Relaxed structures: In0.5Ga0.5As/In0.1875Al0.25Ga0.5625As on InP(001)

Each layer is strained to the substrate's lattice, and an alloy is one quasirandom cell.

A superlattice of the two layers (Al7As48Ga24In17), relaxed in r2SCAN:
96
Lattice="8.3226 0 0 0 8.3226 0 0 0 34.3125" pbc="T T T"
In 8.289 0.008 0.723
Ga 4.194 4.161 0.706
Ga 8.285 4.16 0.67
Ga 4.205 8.322 0.695
As 2.072 4.161 1.982
As 2.2 0.006 2.095
As 6.245 4.215 2.103
As 6.128 8.251 2.219
In 2.126 2.123 3.62
In 2.116 6.205 3.606
Ga 6.203 6.195 3.586
In 6.208 2.111 3.667
As 8.209 6.239 4.998
As 0.018 2.072 5.147
As 4.272 6.131 5.119
As 4.154 2.189 5.268
Ga 4.202 4.205 6.65
In 8.289 4.202 6.638
In 4.196 8.279 6.647
In 8.28 8.271 6.644
As 2.187 4.269 8.052
As 6.14 4.164 8.164
As 2.076 8.208 8.165
As 6.239 0.002 8.277
In 2.113 2.111 9.562
Ga 6.201 2.116 9.582
Ga 2.118 6.202 9.553
Ga 6.209 6.211 9.566
As 0.003 6.133 10.86
As 8.215 2.189 10.977
As 4.162 6.242 10.969
As 4.263 2.07 11.087
Ga 4.187 4.197 12.37
Ga 8.282 4.204 12.374
Ga 4.198 8.275 12.407
In 8.289 8.281 12.369
As 2.085 4.17 13.67
As 6.221 4.282 13.781
As 2.171 8.317 13.782
As 6.155 8.193 13.895
In 2.121 2.12 15.291
In 6.206 2.112 15.257
In 2.111 6.204 15.313
Ga 6.197 6.196 15.34
As 8.226 6.14 16.748
As 8.304 2.177 16.783
As 4.186 2.081 16.897
As 4.243 6.235 16.864
Al 4.199 0.006 18.242
Ga 4.194 4.156 18.217
Ga 8.279 4.155 18.214
In 8.282 8.317 18.222
As 2.087 4.096 19.517
As 2.172 0.086 19.621
As 6.222 4.163 19.648
As 6.145 8.32 19.755
Ga 2.116 2.125 21.007
Al 6.215 2.112 21.046
In 2.113 6.217 21.047
Al 6.208 6.21 21.059
As 0.011 2.179 22.342
As 4.157 2.098 22.45
As 8.228 6.149 22.437
As 4.254 6.239 22.545
In 8.311 0.026 23.848
Ga 8.311 4.142 23.842
Ga 4.172 0.025 23.87
Ga 4.172 4.147 23.853
As 2.093 4.162 25.203
As 6.23 4.151 25.226
As 2.169 0.002 25.306
As 6.152 0.013 25.332
Ga 2.117 2.116 26.614
Ga 6.211 2.117 26.616
Ga 2.116 6.21 26.62
Al 6.212 6.211 26.624
As 8.315 2.167 27.906
As 0.003 6.152 27.931
As 4.175 2.093 28.014
As 4.162 6.232 28.04
Al 4.174 0.02 29.396
In 8.305 0.015 29.39
Ga 4.172 4.144 29.384
Ga 8.309 4.141 29.366
As 2.087 4.066 30.706
As 2.176 0.111 30.81
As 6.231 4.159 30.773
As 6.141 0.001 30.882
Ga 2.119 2.123 32.223
Al 6.219 2.112 32.185
In 2.113 6.217 32.191
Al 6.213 6.211 32.179
As 8.307 2.166 33.522
As 4.193 2.101 33.623
As 8.221 6.16 33.571
As 4.266 6.228 33.672
